Relaxed structures from a DFT study of interstitial H in amorphous In-Ga-Zn oxide (In:Ga:Zn = 5:1:6)

They can include metastable forms and reference structures, such as a clean host or a free molecule. Learned potentials proposed many of the starting structures, and made any amorphous part.

A periodic cell (Ga6HIn30O90Zn36, charge +1), relaxed in r2SCAN:
163
Lattice="12.7801 0 0 0 12.7801 0 0 0 12.7801" pbc="T T T"
Zn 1.95 5.95 0.213
Zn 8.205 6.966 0.152
O 2.169 10.307 0.175
Zn 11.77 1.447 0.252
Zn 9.762 3.958 0.304
O 12.11 9.912 0.317
O 7.251 0.016 0.475
O 5.543 9.568 0.635
In 11.696 6.247 0.715
O 4.178 12.775 0.689
Zn 4.429 8.032 0.83
O 10.771 12.629 0.982
In 8.858 1.013 1.226
O 5.401 2.78 1.16
O 0.358 2.305 1.254
Zn 6.854 4.049 1.287
In 5.692 11.607 1.378
O 0.79 5.513 1.685
O 8.498 2.994 1.814
O 8.106 7.839 1.81
In 8.585 9.805 1.767
O 10.911 4.541 1.907
O 1.274 8.554 2.248
Zn 2.447 10.098 2.166
O 11.225 7.486 2.336
In 12.101 9.361 2.369
Zn 1.152 1.199 2.735
Ga 4.99 1.971 2.738
Zn 12.708 3.973 2.678
O 4.297 7.633 2.728
O 6.642 5.227 2.784
O 10.265 10.365 2.817
O 4.181 10.646 2.757
O 7.024 10.682 2.836
O 1.818 11.891 3.03
O 3.157 1.554 3.095
Zn 10.705 12.296 3.067
O 5.703 0.303 3.206
Zn 7.807 6.681 3.229
O 9.001 0.462 3.295
In 9.523 3.918 3.365
In 1.554 6.667 3.36
In 5.561 9.174 3.373
O 2.984 5.147 3.454
O 12.35 0.283 3.63
In 4.922 5.859 3.706
H 7.372 2.638 3.845
In 3.742 12.355 3.89
O 0.811 2.834 4
Ga 11.042 6.687 3.968
Zn 7.382 12.241 4.053
O 5.07 3.121 4.187
O 9.364 5.873 4.177
O 12.447 5.541 4.282
O 12.375 10.137 4.31
In 2.853 3.312 4.389
O 6.654 7.647 4.467
Ga 0.662 11.637 4.489
O 7.868 3.007 4.591
O 10.736 2.991 4.781
Zn 10.423 9.816 4.848
Zn 12.41 1.591 5.138
O 1.826 7.553 5.226
O 11.074 7.988 5.246
O 8.52 10.312 5.208
In 9.284 1.509 5.34
O 5.093 9.771 5.358
O 1.909 10.372 5.579
O 4.936 5.349 5.737
Zn 0.453 8.916 5.651
Zn 3.305 8.962 5.696
O 10.471 12.645 5.819
O 7.716 0.111 5.906
In 6.239 3.73 5.864
O 3.89 12.493 5.937
In 7.15 8.956 5.991
In 12.029 4.501 6.101
Zn 8.837 6.109 6.052
O 0.521 12.618 6.082
O 3.009 2.7 6.298
Ga 9.144 11.503 6.481
O 12.4 2.555 6.888
O 7.585 4.949 6.886
O 10.746 10.224 6.922
Zn 5.105 11.172 6.868
O 1.099 4.845 7.099
O 10.491 5.566 7.095
O 8.624 7.801 7.053
Zn 5.171 6.349 7.233
O 3.689 7.722 7.2
In 2.101 11.73 7.218
Zn 11.8 11.899 7.158
In 4.251 1.361 7.257
O 9.127 2.219 7.397
In 1.839 6.731 7.394
In 10.77 8.041 7.365
O 0.22 8.208 7.524
O 6.005 2.507 7.572
O 6.34 9.786 7.699
In 1.568 2.832 7.782
In 7.489 0.923 8.012
Zn 11.008 1.986 8.138
O 3.568 10.477 8.109
O 2.433 0.771 8.239
O 8.621 11.773 8.216
O 5.598 12.678 8.165
In 8.979 4.244 8.275
Zn 4.792 8.825 8.426
O 11.402 0.221 8.759
O 5.88 6.977 8.835
Zn 7.761 7.534 8.815
O 0.78 11.165 8.903
O 3.462 3.004 9.14
Zn 12.635 9.458 9.096
Zn 7.325 10.667 9.085
O 10.574 3.354 9.525
O 2.681 6.331 9.52
O 10.956 8.398 9.506
Zn 5.564 3.021 9.631
O 12.493 5.833 9.63
O 8.78 6.004 9.613
Zn 9.849 12.295 9.677
O 0.661 2.227 9.751
Zn 0.216 0.097 9.855
O 7.626 3.489 9.865
O 8.009 9.054 9.987
In 2.74 10.205 10.01
Zn 4.896 12.429 9.977
O 8.419 0.794 10.062
Zn 2.643 1.468 10.112
Zn 3.062 4.494 10.246
In 10.666 6.385 10.41
O 4.492 8.995 10.405
In 12.464 3.925 10.469
Zn 1.078 6.92 10.455
O 5.074 4.761 10.647
In 4.532 6.88 10.642
O 1.169 8.967 10.573
O 3.095 12.134 10.632
Zn 9.179 2.465 10.66
O 6.353 11.306 10.658
O 5.518 1.396 10.796
In 7.134 5.272 10.857
O 10.7 11.109 10.929
In 9.762 9.255 11.137
Zn 7.117 0.222 11.37
O 1.608 4.483 11.616
In 6.491 9.374 11.568
O 6.537 7.178 11.726
O 11.202 4.848 11.935
O 0.194 12.729 11.922
O 2.717 1.687 12.045
O 10.06 7.391 12.178
O 10.014 2.094 12.41
O 0.455 7.261 12.371
Zn 4.692 1.67 12.532
O 3.47 6.917 12.474
Ga 0.9 9.059 12.465
O 8.391 9.953 12.541
Ga 11.581 11.567 12.46
In 2.355 12.391 12.581
O 8.058 4.966 12.733
Zn 1.562 2.978 12.76

A periodic cell (Ga6HIn30O90Zn36, charge +1), relaxed in HSE06:
163
Lattice="12.7801 0 0 0 12.7801 0 0 0 12.7801" pbc="T T T"
Zn 8.224 6.968 0.136
Zn 1.974 5.952 0.219
O 2.15 10.313 0.204
Zn 11.758 1.439 0.256
Zn 9.768 3.967 0.311
O 12.118 9.92 0.333
O 7.252 0.016 0.477
O 5.547 9.577 0.606
In 11.727 6.237 0.715
O 4.181 12.741 0.672
Zn 4.48 8.009 0.84
O 10.756 12.63 0.967
In 8.843 1.024 1.226
O 0.361 2.293 1.24
O 5.408 2.765 1.169
Zn 6.858 4.049 1.298
In 5.692 11.591 1.377
O 0.803 5.517 1.695
O 8.504 2.998 1.835
O 8.186 7.807 1.811
In 8.571 9.781 1.769
O 10.921 4.537 1.908
Zn 2.435 10.101 2.189
O 11.262 7.461 2.34
O 1.269 8.549 2.311
In 12.097 9.342 2.372
Zn 1.146 1.19 2.738
Ga 4.997 1.969 2.749
Zn 12.721 3.961 2.661
O 4.348 7.633 2.737
O 6.608 5.249 2.77
O 10.26 10.348 2.796
O 4.186 10.645 2.765
O 7.02 10.668 2.829
Zn 10.701 12.288 3.038
O 3.167 1.552 3.096
O 1.826 11.894 3.062
O 5.698 0.296 3.204
Zn 7.786 6.683 3.234
O 9.004 0.466 3.282
In 9.546 3.914 3.369
In 1.517 6.653 3.391
In 5.55 9.188 3.417
O 2.96 5.147 3.49
O 12.345 0.267 3.624
In 4.895 5.84 3.69
H 7.394 2.653 3.836
In 3.746 12.357 3.884
O 0.82 2.824 3.989
Ga 11.027 6.68 3.972
Zn 7.392 12.251 4.035
O 5.069 3.114 4.197
O 9.359 5.858 4.172
O 12.43 5.538 4.304
O 12.365 10.138 4.3
In 2.853 3.294 4.385
O 6.701 7.707 4.472
Ga 0.651 11.635 4.496
O 7.875 3.015 4.589
O 10.733 2.973 4.775
Zn 10.417 9.821 4.837
Zn 12.403 1.592 5.129
O 1.8 7.543 5.242
O 11.043 7.984 5.247
O 8.525 10.335 5.22
In 9.279 1.519 5.346
O 5.073 9.762 5.379
O 1.882 10.373 5.603
O 4.988 5.365 5.71
Zn 0.441 8.92 5.651
Zn 3.279 8.972 5.729
O 10.472 12.674 5.836
O 7.724 0.128 5.9
In 6.252 3.733 5.86
O 3.879 12.5 5.925
In 7.18 8.973 6.003
In 12.031 4.506 6.119
Zn 8.852 6.099 6.063
O 0.522 12.624 6.078
O 3.007 2.713 6.299
Ga 9.151 11.529 6.479
O 12.41 2.569 6.885
O 7.601 4.93 6.886
O 10.748 10.241 6.916
Zn 5.091 11.172 6.867
O 1.088 4.854 7.126
O 10.486 5.527 7.1
O 8.632 7.8 7.062
In 4.248 1.363 7.235
Zn 5.14 6.356 7.222
O 3.658 7.707 7.21
In 2.097 11.747 7.215
Zn 11.805 11.919 7.167
O 9.121 2.217 7.404
In 1.812 6.737 7.395
In 10.754 8.087 7.361
O 5.996 2.499 7.55
O 0.198 8.202 7.524
O 6.34 9.783 7.688
In 1.573 2.841 7.779
In 7.485 0.924 8.002
Zn 11.014 1.999 8.136
O 3.549 10.464 8.086
O 5.595 12.687 8.149
O 2.448 0.781 8.232
O 8.614 11.78 8.208
In 8.976 4.236 8.28
Zn 4.798 8.813 8.416
O 11.395 0.235 8.773
O 5.87 6.985 8.821
Zn 7.756 7.523 8.825
O 0.764 11.172 8.872
O 3.452 3.028 9.136
Zn 12.635 9.455 9.088
Zn 7.322 10.665 9.072
O 10.575 3.36 9.53
O 2.681 6.348 9.534
O 10.941 8.403 9.494
Zn 5.56 3.023 9.63
O 8.782 5.995 9.622
O 0.663 2.259 9.744
O 12.487 5.851 9.654
Zn 9.841 12.298 9.674
Zn 0.203 0.082 9.863
O 7.624 3.497 9.863
O 8.007 9.058 9.983
In 2.749 10.186 9.98
Zn 4.897 12.429 9.966
O 8.406 0.794 10.056
Zn 2.643 1.497 10.101
Zn 3.063 4.516 10.25
In 10.66 6.392 10.405
O 4.485 8.988 10.39
In 12.463 3.946 10.461
Zn 1.083 6.928 10.474
O 5.088 4.776 10.636
In 4.545 6.883 10.641
O 1.167 8.991 10.573
O 6.351 11.3 10.647
O 3.091 12.101 10.608
Zn 9.178 2.458 10.652
O 5.505 1.392 10.794
In 7.139 5.264 10.864
O 10.675 11.104 10.943
In 9.75 9.253 11.13
Zn 7.107 0.213 11.366
O 1.608 4.478 11.629
In 6.497 9.378 11.558
O 6.554 7.182 11.707
O 11.215 4.862 11.938
O 0.19 12.71 11.917
O 2.717 1.653 12.037
O 10.08 7.402 12.156
O 9.998 2.103 12.422
O 0.485 7.278 12.391
Zn 4.696 1.649 12.544
O 3.518 6.89 12.485
Ga 0.893 9.081 12.457
O 8.388 9.92 12.548
Ga 11.572 11.561 12.461
In 2.375 12.363 12.547
Zn 1.576 2.954 12.748
O 8.058 4.962 12.727

A periodic cell (Ga6HIn30O90Zn36, charge -1), relaxed in r2SCAN:
163
Lattice="12.7801 0 0 0 12.7801 0 0 0 12.7801" pbc="T T T"
Zn 1.575 2.967 0.057
Zn 8.252 6.935 0.118
Zn 1.923 5.944 0.199
O 2.149 10.35 0.186
Zn 11.784 1.401 0.264
Zn 9.782 3.958 0.345
O 12.089 9.896 0.338
O 7.213 0.173 0.428
O 4.171 0.029 0.647
O 5.532 9.546 0.72
In 11.655 6.263 0.757
Zn 4.429 7.954 0.87
O 10.76 12.607 1.012
O 5.333 2.94 1.14
In 8.871 1.043 1.229
Zn 6.867 4.123 1.194
O 0.336 2.29 1.284
In 5.715 11.684 1.277
O 8.479 3.042 1.737
O 0.841 5.462 1.726
O 8.926 7.504 1.765
O 10.839 4.581 1.996
In 8.455 9.528 2.041
O 1.304 8.678 2.203
Zn 2.453 10.217 2.176
In 12.07 9.41 2.405
O 6.53 5.471 2.514
O 11.649 7.406 2.507
Zn 12.61 4.01 2.743
O 4.161 10.87 2.734
O 7.031 10.986 2.749
Zn 1.089 1.235 2.791
Ga 5.016 2.323 2.824
O 4.314 7.727 2.774
O 10.201 10.314 2.874
O 3.182 1.811 3.107
Zn 7.829 6.701 3.098
O 1.811 12.058 3.091
Zn 10.639 12.229 3.108
O 5.651 0.632 3.242
O 9.037 0.564 3.298
In 5.496 9.384 3.278
In 9.358 3.874 3.431
In 1.384 6.774 3.375
O 12.273 0.268 3.676
O 7.332 8.478 3.686
O 2.939 5.397 3.81
In 4.949 5.941 3.753
In 3.746 12.605 3.842
Zn 7.289 12.577 3.897
O 0.751 2.846 4.031
Ga 10.982 6.636 4.022
O 5.009 3.601 4.218
O 9.3 5.857 4.232
O 12.406 5.492 4.34
O 12.343 10.177 4.329
In 2.728 3.466 4.468
Ga 0.649 11.653 4.532
O 7.876 3.057 4.704
O 10.751 2.978 4.79
Zn 10.458 9.793 4.978
Zn 12.344 1.584 5.153
O 1.678 7.637 5.25
O 11.065 7.936 5.298
O 5.05 9.597 5.309
In 9.218 1.589 5.375
O 6.147 6.643 5.402
O 8.625 10.115 5.458
Zn 3.236 8.871 5.643
O 1.86 10.376 5.603
In 7.079 8.65 5.821
O 10.311 12.563 5.847
O 7.556 0.164 5.853
In 6.33 3.735 5.916
Zn 0.327 9 5.882
O 3.948 12.41 5.894
In 12.03 4.433 6.115
Zn 8.721 6.01 6.077
O 0.485 12.64 6.122
O 2.977 2.492 6.214
Ga 8.798 11.625 6.376
H 4.748 4.667 6.757
Zn 5.098 11.024 6.803
O 12.391 2.506 6.938
O 1.193 4.73 6.987
O 7.573 4.898 7.092
O 10.5 5.499 7.126
Zn 5.264 6.177 7.129
O 3.742 7.554 7.106
O 8.637 7.711 7.057
O 11.439 9.965 7.075
Zn 11.699 11.886 7.109
In 4.301 1.252 7.215
In 2.09 11.698 7.226
In 1.89 6.629 7.369
In 10.805 7.809 7.408
O 9.148 2.144 7.476
O 6.004 2.422 7.605
O 6.356 9.647 7.588
O 0.288 7.957 7.686
In 1.6 2.745 7.763
In 7.47 0.924 8.109
O 3.553 10.358 8.051
O 2.513 0.713 8.245
Zn 11.031 1.924 8.206
O 8.57 11.729 8.193
O 5.625 12.559 8.167
In 9.038 4.19 8.344
Zn 4.799 8.69 8.356
O 11.389 0.135 8.777
Zn 7.754 7.518 8.795
O 5.888 6.9 8.856
Zn 12.546 9.494 8.933
Zn 7.247 10.571 9.022
O 0.867 11.145 8.97
O 3.408 3.01 9.125
O 2.662 6.32 9.545
O 10.912 8.334 9.52
Zn 5.524 3.02 9.605
O 10.602 3.295 9.588
O 12.523 5.733 9.641
O 8.807 5.979 9.633
O 0.661 2.144 9.745
Zn 9.818 12.212 9.653
Zn 0.219 0.046 9.861
O 7.628 3.434 9.889
O 7.987 9.031 10.013
In 2.711 10.151 9.968
Zn 4.897 12.369 9.972
O 8.442 0.762 10.076
Zn 2.667 1.448 10.111
Zn 3.035 4.494 10.246
In 10.709 6.327 10.416
Zn 1.019 6.984 10.39
O 4.499 8.969 10.373
In 12.502 3.855 10.532
In 4.526 6.856 10.626
O 1.12 8.971 10.608
O 3.113 12.081 10.62
Zn 9.168 2.446 10.719
O 5.061 4.719 10.657
O 6.377 11.271 10.677
O 5.464 1.387 10.777
In 7.117 5.273 10.796
O 10.582 11.075 10.995
In 9.722 9.191 11.209
Zn 7.087 0.24 11.33
O 1.619 4.432 11.646
In 6.484 9.338 11.614
O 6.541 7.153 11.786
O 0.15 12.7 11.926
O 2.696 1.682 12.042
O 11.254 4.798 11.992
O 10.17 7.339 12.151
O 10.045 2.076 12.427
O 0.456 7.24 12.402
O 3.483 6.88 12.476
Ga 0.899 9.048 12.512
Ga 11.534 11.536 12.482
In 2.346 12.393 12.541
Zn 4.693 1.722 12.559
O 8.094 4.94 12.625
O 8.329 9.704 12.721

A periodic cell (Ga6HIn30O90Zn36, charge -1), relaxed in HSE06:
163
Lattice="12.7801 0 0 0 12.7801 0 0 0 12.7801" pbc="T T T"
Zn 1.59 2.936 0.044
Zn 8.256 6.926 0.101
Zn 1.94 5.951 0.201
O 2.119 10.348 0.223
Zn 11.776 1.391 0.273
O 7.215 0.164 0.431
Zn 9.785 3.967 0.359
O 12.094 9.904 0.355
O 4.176 12.773 0.632
O 5.534 9.556 0.682
In 11.689 6.255 0.753
Zn 4.473 7.937 0.872
O 10.744 12.607 0.996
O 5.344 2.917 1.149
In 8.857 1.055 1.227
Zn 6.868 4.126 1.22
O 0.342 2.28 1.272
In 5.714 11.661 1.269
O 0.855 5.496 1.746
O 8.49 3.048 1.756
O 8.851 7.527 1.753
O 10.852 4.58 2.002
In 8.447 9.538 2.025
Zn 2.434 10.21 2.206
O 1.291 8.664 2.299
In 12.067 9.386 2.413
O 6.521 5.475 2.533
O 11.573 7.408 2.476
Zn 12.628 4.025 2.748
O 4.164 10.856 2.735
O 7.024 10.975 2.737
Zn 1.087 1.237 2.794
Ga 5.021 2.308 2.83
O 4.349 7.725 2.774
O 10.197 10.305 2.859
O 3.191 1.8 3.116
Zn 7.816 6.717 3.12
O 1.818 12.055 3.115
Zn 10.64 12.23 3.086
O 5.645 0.62 3.248
O 9.039 0.565 3.281
In 5.495 9.386 3.303
In 9.377 3.87 3.44
In 1.416 6.767 3.409
O 12.275 0.267 3.67
O 7.329 8.501 3.71
O 2.96 5.387 3.831
In 4.956 5.945 3.769
In 3.751 12.59 3.836
Zn 7.296 12.582 3.88
O 0.774 2.855 4.027
Ga 10.983 6.632 4.014
O 5.022 3.578 4.222
O 9.305 5.851 4.223
O 12.326 10.188 4.321
O 12.409 5.503 4.351
In 2.753 3.449 4.464
Ga 0.638 11.655 4.535
O 7.894 3.057 4.71
O 10.751 2.974 4.796
Zn 10.442 9.781 4.954
Zn 12.351 1.599 5.144
O 1.678 7.63 5.275
O 11.063 7.932 5.293
O 5.042 9.605 5.316
In 9.219 1.592 5.383
O 6.144 6.662 5.401
O 8.631 10.118 5.484
O 1.836 10.381 5.617
Zn 3.224 8.889 5.685
O 7.566 0.17 5.843
In 7.085 8.656 5.829
In 6.346 3.717 5.916
Zn 0.315 9.002 5.877
O 3.933 12.427 5.885
O 10.306 12.576 5.853
In 12.038 4.448 6.127
Zn 8.744 6.003 6.081
O 0.482 12.647 6.118
O 2.985 2.527 6.233
Ga 8.8 11.637 6.376
H 4.774 4.647 6.723
Zn 5.089 11.031 6.803
O 12.402 2.526 6.936
O 1.174 4.748 7.027
O 7.591 4.881 7.076
O 10.508 5.498 7.128
Zn 5.274 6.179 7.122
O 3.733 7.537 7.115
O 8.641 7.707 7.054
O 11.444 9.963 7.089
Zn 11.698 11.891 7.102
In 4.295 1.255 7.204
In 2.084 11.717 7.217
In 1.881 6.638 7.367
In 10.802 7.814 7.402
O 9.142 2.143 7.481
O 6.001 2.408 7.595
O 6.354 9.642 7.581
O 0.277 7.947 7.686
In 1.604 2.765 7.767
O 3.533 10.349 8.015
In 7.467 0.922 8.106
O 2.519 0.726 8.24
Zn 11.039 1.936 8.202
O 8.563 11.739 8.188
O 5.619 12.566 8.153
Zn 4.806 8.677 8.348
In 9.029 4.185 8.35
O 11.384 0.142 8.776
Zn 7.76 7.508 8.797
O 5.891 6.897 8.853
Zn 12.534 9.502 8.902
O 0.871 11.151 8.948
Zn 7.251 10.565 9.009
O 3.395 3.029 9.132
O 10.892 8.323 9.51
Zn 5.519 3.018 9.609
O 10.6 3.305 9.586
O 8.806 5.966 9.642
O 2.663 6.335 9.558
O 0.654 2.173 9.745
O 12.508 5.749 9.669
Zn 9.816 12.215 9.651
Zn 0.206 0.036 9.863
O 7.626 3.441 9.888
In 2.708 10.138 9.921
O 7.989 9.031 10.009
Zn 4.899 12.365 9.965
O 8.434 0.762 10.073
Zn 2.659 1.47 10.104
Zn 3.035 4.514 10.257
O 4.481 8.963 10.347
In 10.695 6.336 10.421
Zn 1.019 6.997 10.391
In 12.497 3.876 10.528
O 5.069 4.731 10.649
In 4.534 6.862 10.622
O 1.115 8.993 10.594
O 3.114 12.042 10.603
Zn 9.17 2.441 10.711
O 6.376 11.261 10.663
O 5.46 1.377 10.775
In 7.115 5.265 10.801
O 10.575 11.064 10.997
In 9.713 9.188 11.201
Zn 7.083 0.222 11.329
In 6.497 9.34 11.603
O 1.614 4.424 11.663
O 6.545 7.159 11.761
O 0.146 12.682 11.92
O 2.698 1.642 12.037
O 11.261 4.809 11.998
O 10.177 7.349 12.147
O 10.033 2.086 12.438
O 0.48 7.262 12.412
O 3.523 6.856 12.481
Ga 0.88 9.075 12.479
Ga 11.526 11.531 12.481
In 2.367 12.357 12.512
Zn 4.7 1.695 12.568
O 8.084 4.933 12.623
O 8.332 9.714 12.707

A periodic cell (Ga6HIn30O90Zn36, charge +1), relaxed in r2SCAN:
163
Lattice="12.7801 0 0 0 12.7801 0 0 0 12.7801" pbc="T T T"
Zn 11.793 1.435 0.243
Zn 1.905 5.99 0.18
Zn 8.171 7.012 0.16
O 2.112 10.3 0.197
Zn 9.778 3.975 0.303
O 12.062 9.906 0.316
O 7.256 0.032 0.482
O 5.531 9.609 0.613
In 11.695 6.266 0.748
O 4.158 12.764 0.661
Zn 4.456 8.047 0.818
O 10.768 12.633 0.982
O 5.381 2.813 1.11
Zn 6.874 3.982 1.062
In 8.884 1.038 1.196
O 0.357 2.315 1.261
In 5.679 11.616 1.353
O 8.516 3.045 1.705
O 0.789 5.542 1.697
O 7.913 7.863 1.838
In 8.596 9.8 1.797
O 10.898 4.561 1.945
Zn 2.433 10.098 2.177
O 1.245 8.567 2.313
O 11.163 7.51 2.352
In 12.073 9.378 2.394
Zn 1.15 1.216 2.742
Ga 5.012 2.046 2.725
Zn 12.7 3.984 2.673
O 4.392 7.663 2.717
O 6.621 5.157 2.808
O 4.176 10.659 2.764
O 10.25 10.372 2.852
O 7.045 10.737 2.854
O 1.81 11.918 3.032
O 5.659 0.349 3.131
O 3.171 1.607 3.072
Zn 10.687 12.287 3.092
O 9.017 0.527 3.268
Zn 7.868 6.713 3.279
In 9.5 3.873 3.372
H 6.748 4.361 3.364
In 1.51 6.696 3.402
In 5.605 9.224 3.371
O 2.997 5.235 3.539
O 12.337 0.291 3.629
In 4.886 6.016 3.894
In 3.727 12.399 3.857
Zn 7.325 12.454 3.903
O 0.833 2.866 3.998
Ga 11.041 6.695 3.983
O 5.092 3.215 4.142
O 9.362 5.878 4.189
O 12.466 5.568 4.279
O 12.371 10.145 4.338
In 2.874 3.355 4.384
O 6.624 7.574 4.499
Ga 0.653 11.647 4.491
O 7.951 3.149 4.604
O 10.815 2.982 4.763
Zn 12.42 1.616 5.12
Zn 10.539 9.833 5.086
In 9.229 1.623 5.319
O 1.876 7.594 5.258
O 11.128 7.95 5.297
O 8.636 10.198 5.343
O 5.156 9.755 5.365
O 1.909 10.389 5.587
Zn 3.334 8.99 5.742
O 7.578 0.201 5.817
In 6.363 3.66 5.843
O 5.021 5.28 5.815
Zn 0.456 8.947 5.777
O 10.354 12.608 5.788
O 3.917 12.483 5.906
In 7.173 8.886 6.03
In 12.088 4.482 6.074
Zn 8.839 6.052 6.07
O 0.492 12.646 6.074
O 3.026 2.659 6.264
Ga 8.854 11.691 6.344
O 12.424 2.555 6.903
Zn 5.115 11.153 6.858
O 1.17 4.821 7.05
O 7.551 5 6.996
O 10.532 5.538 7.084
O 8.687 7.762 7.061
O 11.297 10.026 7.103
Zn 11.719 11.931 7.104
In 4.287 1.344 7.217
O 3.855 7.646 7.16
In 2.092 11.765 7.199
Zn 5.364 6.239 7.33
O 9.124 2.211 7.42
In 1.978 6.685 7.356
In 10.895 7.807 7.418
O 6.008 2.514 7.589
O 0.344 8.05 7.606
O 6.362 9.754 7.717
In 1.606 2.828 7.771
O 3.556 10.431 8.03
In 7.471 0.987 8.102
Zn 11.029 2.002 8.146
O 2.49 0.78 8.227
O 8.609 11.802 8.15
O 5.619 12.659 8.156
In 8.99 4.243 8.312
Zn 4.805 8.798 8.425
O 11.398 0.221 8.736
Zn 7.842 7.56 8.822
Zn 12.542 9.569 8.887
O 0.856 11.21 8.928
O 5.983 6.892 8.958
O 3.448 3.034 9.149
Zn 7.354 10.674 9.073
O 10.575 3.346 9.542
O 2.676 6.349 9.523
O 10.958 8.333 9.538
O 12.471 5.792 9.624
O 8.818 6.004 9.633
Zn 9.851 12.289 9.638
O 0.664 2.207 9.741
Zn 5.526 3.046 9.66
Zn 0.212 0.107 9.843
O 7.612 3.495 9.884
In 2.687 10.204 9.932
O 8.034 9.075 9.997
Zn 4.9 12.41 9.967
O 8.428 0.786 10.076
Zn 2.651 1.465 10.098
Zn 3.035 4.516 10.264
Zn 1.005 7.007 10.33
O 4.468 9.006 10.37
In 12.478 3.907 10.487
In 10.68 6.369 10.482
O 1.097 9.003 10.527
O 6.379 11.312 10.646
O 3.114 12.107 10.617
Zn 9.171 2.475 10.677
O 5.045 4.764 10.697
In 4.495 6.9 10.669
O 5.517 1.39 10.783
In 7.097 5.347 10.784
O 10.675 11.115 10.917
In 9.791 9.241 11.151
Zn 7.112 0.226 11.382
O 1.598 4.476 11.634
In 6.497 9.388 11.559
O 6.497 7.215 11.768
O 0.178 12.723 11.916
O 2.698 1.668 12.029
O 11.224 4.841 11.971
O 10.039 7.383 12.238
O 0.415 7.276 12.341
O 10.048 2.098 12.39
Ga 0.845 9.081 12.404
Zn 4.663 1.654 12.515
O 3.451 6.946 12.496
Ga 11.556 11.568 12.454
O 8.402 9.901 12.568
In 2.34 12.362 12.551
O 8.041 5.013 12.676
Zn 1.574 2.971 12.773

A periodic cell (Ga6HIn30O90Zn36, charge +1), relaxed in HSE06:
163
Lattice="12.7801 0 0 0 12.7801 0 0 0 12.7801" pbc="T T T"
Zn 8.195 7.014 0.143
Zn 11.788 1.421 0.248
Zn 1.933 5.992 0.186
O 2.093 10.313 0.214
Zn 9.789 3.978 0.32
O 12.071 9.911 0.327
O 7.259 0.026 0.485
O 5.538 9.615 0.581
O 4.161 12.733 0.646
In 11.728 6.255 0.747
Zn 4.528 8.011 0.814
O 10.755 12.63 0.965
O 5.388 2.801 1.124
Zn 6.888 3.972 1.098
In 8.877 1.04 1.196
O 0.36 2.306 1.251
In 5.676 11.598 1.351
O 8.532 3.039 1.726
O 0.806 5.546 1.708
O 7.972 7.843 1.829
In 8.579 9.79 1.786
O 10.907 4.562 1.953
Zn 2.416 10.105 2.188
O 11.2 7.485 2.351
O 1.24 8.565 2.356
In 12.065 9.362 2.393
Zn 1.143 1.212 2.747
Ga 5.016 2.042 2.739
Zn 12.712 3.979 2.667
O 4.459 7.646 2.713
O 6.628 5.153 2.834
O 10.241 10.356 2.817
O 4.176 10.655 2.765
O 7.034 10.718 2.847
O 5.652 0.34 3.126
O 3.179 1.603 3.077
O 1.815 11.921 3.061
Zn 10.684 12.275 3.066
O 9.019 0.523 3.255
Zn 7.861 6.728 3.29
In 9.513 3.873 3.381
H 6.783 4.371 3.397
In 1.491 6.688 3.425
In 5.588 9.235 3.412
O 12.331 0.281 3.625
O 2.986 5.236 3.571
In 3.729 12.397 3.848
In 4.881 5.992 3.871
Zn 7.33 12.457 3.884
O 0.844 2.858 3.992
Ga 11.038 6.685 3.983
O 5.091 3.203 4.156
O 9.363 5.873 4.188
O 12.458 5.56 4.298
O 12.353 10.156 4.32
In 2.878 3.34 4.381
O 6.654 7.625 4.507
Ga 0.641 11.648 4.498
O 7.954 3.155 4.601
O 10.803 2.978 4.771
Zn 12.411 1.622 5.113
Zn 10.537 9.829 5.088
In 9.219 1.632 5.322
O 1.843 7.59 5.267
O 11.117 7.944 5.294
O 5.125 9.747 5.38
O 8.642 10.216 5.358
O 1.874 10.393 5.611
O 7.582 0.212 5.803
In 6.379 3.666 5.848
O 5.084 5.304 5.782
Zn 0.429 8.952 5.777
Zn 3.298 9.001 5.767
O 10.347 12.634 5.803
O 3.902 12.497 5.891
In 7.198 8.899 6.038
In 12.088 4.492 6.095
Zn 8.856 6.044 6.082
O 0.488 12.653 6.072
O 3.033 2.69 6.272
Ga 8.853 11.715 6.343
O 12.43 2.571 6.901
Zn 5.099 11.161 6.852
O 7.586 4.97 6.998
O 1.156 4.83 7.079
O 10.547 5.546 7.095
O 8.688 7.76 7.068
O 11.307 10.023 7.094
Zn 11.717 11.938 7.103
In 4.282 1.349 7.197
O 3.803 7.644 7.171
In 2.084 11.781 7.196
Zn 5.304 6.272 7.308
O 9.115 2.206 7.425
In 1.942 6.692 7.363
In 10.886 7.81 7.415
O 6.002 2.507 7.572
O 0.321 8.041 7.612
O 6.359 9.763 7.694
In 1.609 2.837 7.768
O 3.54 10.432 8.014
In 7.465 0.989 8.101
Zn 11.034 2.008 8.141
O 8.598 11.812 8.144
O 5.614 12.675 8.141
O 2.497 0.795 8.214
In 8.983 4.231 8.331
Zn 4.81 8.799 8.415
O 11.392 0.226 8.742
Zn 7.833 7.542 8.829
O 5.953 6.94 8.919
Zn 12.537 9.567 8.872
O 0.854 11.211 8.911
Zn 7.348 10.671 9.057
O 3.437 3.054 9.15
O 10.576 3.352 9.542
O 2.674 6.363 9.535
O 10.937 8.327 9.524
Zn 9.844 12.289 9.634
O 0.661 2.234 9.736
Zn 5.52 3.046 9.658
O 12.464 5.806 9.651
O 8.809 5.991 9.651
Zn 0.2 0.096 9.848
O 7.614 3.496 9.894
In 2.683 10.196 9.905
O 8.029 9.078 9.987
Zn 4.9 12.411 9.957
O 8.418 0.784 10.072
Zn 2.647 1.491 10.091
Zn 3.035 4.537 10.267
Zn 1.009 7.016 10.349
O 4.451 9.005 10.357
In 12.479 3.925 10.483
In 10.671 6.371 10.48
O 1.095 9.021 10.529
O 6.377 11.306 10.632
O 3.108 12.086 10.593
Zn 9.178 2.463 10.674
O 5.065 4.786 10.665
In 4.508 6.909 10.654
O 5.508 1.387 10.784
In 7.106 5.326 10.814
O 10.655 11.107 10.925
In 9.777 9.236 11.134
Zn 7.103 0.214 11.379
In 6.504 9.392 11.544
O 1.598 4.468 11.645
O 6.515 7.217 11.743
O 0.172 12.708 11.909
O 2.7 1.641 12.026
O 11.233 4.851 11.975
O 10.059 7.393 12.217
O 10.038 2.104 12.402
O 0.449 7.287 12.361
Ga 0.84 9.098 12.4
Zn 4.668 1.636 12.528
O 3.511 6.903 12.501
Ga 11.55 11.558 12.452
In 2.358 12.342 12.518
O 8.4 9.875 12.562
O 8.04 5.007 12.689
Zn 1.591 2.952 12.769
